Relaxed structures from a DFT study of the aqueous oxidation of the Si-H bond of SiH(GeH3)F-H (a cluster model of SiGe) by H2O2; 3 further explicit waters, multistep oxidation

They can include metastable forms and fragments. Learned potentials proposed many of the starting structures.

The reactants' complex (1 F, 1 Ge, 13 H, 5 O and 1 Si atoms, singlet), relaxed in B3LYP-D4 in a continuum of water:
21
pbc="F F F"
F 3.753 -1.57 -0.439
Si 2.198 -1.454 0.141
Ge 1.858 0.9 0.377
H 2.277 -2.218 1.404
O -1.167 -2.219 0.163
O -0.235 -1.535 1.021
O -1.889 1.778 -0.762
O -1.763 0.531 1.704
O -1.179 -0.616 -1.985
H 1.421 -2.129 -0.917
H 3.216 1.631 0.281
H 0.947 1.448 -0.738
H 1.225 1.249 1.737
H -0.28 -0.5 -2.328
H -0.762 -0.738 1.331
H -1.189 2.443 -0.873
H -2.709 2.222 -1.031
H -1.834 1.05 0.869
H -1.314 1.121 2.329
H -1.152 -1.661 -0.668
H -1.424 0.265 -1.617

The products' complex (1 F, 1 Ge, 13 H, 5 O and 1 Si atoms, singlet), relaxed in B3LYP-D4 in a continuum of water:
21
pbc="F F F"
F 2.265 1.388 2.492
Si 1.392 0.237 1.724
Ge 2.414 -0.118 -0.407
H -0.433 1.356 0.864
O -1.126 -1.941 -1.041
O -0.16 0.746 1.624
O -2.161 -1.178 1.385
O -1.11 0.443 -2.372
O -0.895 2.25 -0.377
H 1.405 -0.927 2.636
H 2.09 1.043 -1.365
H 3.944 -0.223 -0.25
H 1.898 -1.431 -1.026
H -0.191 -2.147 -0.886
H -1.486 -0.495 1.598
H -1.494 -1.738 -0.146
H -2.094 -1.831 2.098
H -1.946 0.505 -2.859
H -1.14 -0.439 -1.918
H -0.196 2.875 -0.626
H -0.976 1.626 -1.148

An intermediate (1 F, 1 Ge, 13 H, 5 O and 1 Si atoms, singlet), relaxed in B3LYP-D4 in a continuum of water:
21
pbc="F F F"
F -0.532 -2.47 2.551
Si 0.043 -0.906 2.05
Ge -1.846 -0.648 0.573
H 0.006 -0.348 3.425
O 0.619 0.808 1.404
O 1.87 1.209 2.021
O 1.032 -1.405 -1.933
O 1.092 1.035 -1.02
O -0.849 2.383 -2.12
H 1.345 -1.46 1.581
H -3.149 -1.068 1.296
H -2.092 0.77 0.009
H -1.725 -1.59 -0.653
H -0.886 2.299 -3.087
H 2.507 0.545 1.692
H 0.212 -1.8 -1.592
H 1.744 -1.945 -1.552
H 1.087 0.092 -1.394
H 0.342 1.549 -1.471
H 0.862 0.953 0.024
H -1.683 1.997 -1.803

An intermediate (1 F, 1 Ge, 13 H, 5 O and 1 Si atoms, singlet), relaxed in B3LYP-D4 in a continuum of water:
21
pbc="F F F"
F 0.938 -0.627 4.357
Si 0.376 -0.42 2.797
Ge 1.912 -1.748 1.531
H 0.487 1.047 2.647
O -0.615 0.096 0.635
O -0.974 -1.077 -0.119
O -0.965 1.598 -3.004
O 1.047 1.33 -1.075
O -2.798 0.035 -1.719
H -1.002 -0.935 2.923
H 2.351 -1.046 0.231
H 3.177 -2.025 2.375
H 1.296 -3.111 1.154
H 1.8 0.75 -1.279
H -1.707 -0.729 -0.707
H 1.444 2.146 -0.729
H -0.212 1.571 -2.371
H 0.035 0.562 0.037
H -1.201 2.535 -3.075
H -2.2 0.624 -2.246
H -3.188 -0.577 -2.362
